Relaxed surfaces of SrSbO2I (Cmcm)

Miller indices refer to the conventional cell with roughly a = 5.9 Å, b = 13.9 Å, c = 5.6 Å. A slab's termination, or an adsorbate's site, needn't be the most stable one. Unless it was free, the lattice is the bulk crystal's, which may come from another functional.

A (010) slab (4 I, 8 O, 4 Sb and 4 Sr atoms), relaxed in r2SCAN:
20
Lattice="5.5785 0 0 0 5.8357 0 0 0 28.9909" pbc="T T F"
I 1.395 0 7.86
Sr 4.184 0 9.73
Sb 1.395 2.918 10.132
O 2.801 1.638 11.064
O 5.567 1.638 11.064
O 2.801 4.198 11.064
O 5.567 4.198 11.064
Sb 4.184 2.918 12.003
Sr 1.395 0 12.418
I 4.184 0 14.412
I 1.395 2.918 14.579
Sr 4.184 2.918 16.573
Sb 1.395 0 16.988
O 0.011 1.28 17.927
O 2.778 1.28 17.927
O 0.011 4.556 17.927
O 2.778 4.556 17.927
Sb 4.184 0 18.859
Sr 1.395 2.918 19.261
I 4.184 2.918 21.131

A (010) slab with CO added as an adsorbate (1 C, 4 I, 9 O, 4 Sb and 4 Sr atoms), relaxed in r2SCAN with the first 13 atoms held:
22
Lattice="5.5785 0 0 0 5.8357 0 0 0 28.9909" pbc="T T F"
I 1.395 0 6.61
Sr 4.184 0 8.48
Sb 1.395 2.918 8.882
O 2.801 1.638 9.814
O 5.567 1.638 9.814
O 2.801 4.198 9.814
O 5.567 4.198 9.814
Sb 4.184 2.918 10.753
Sr 1.395 0 11.168
I 4.184 0 13.162
I 1.395 2.918 13.329
Sr 4.184 2.918 15.323
Sb 1.395 0 15.738
O 0.009 1.276 16.688
O 2.781 1.276 16.688
O 0.007 4.551 16.661
O 2.783 4.551 16.661
Sb 4.184 5.829 17.599
Sr 1.395 2.945 18.024
I 4.184 2.837 19.929
C 1.401 5.161 20.027
O 1.403 5.8 20.953
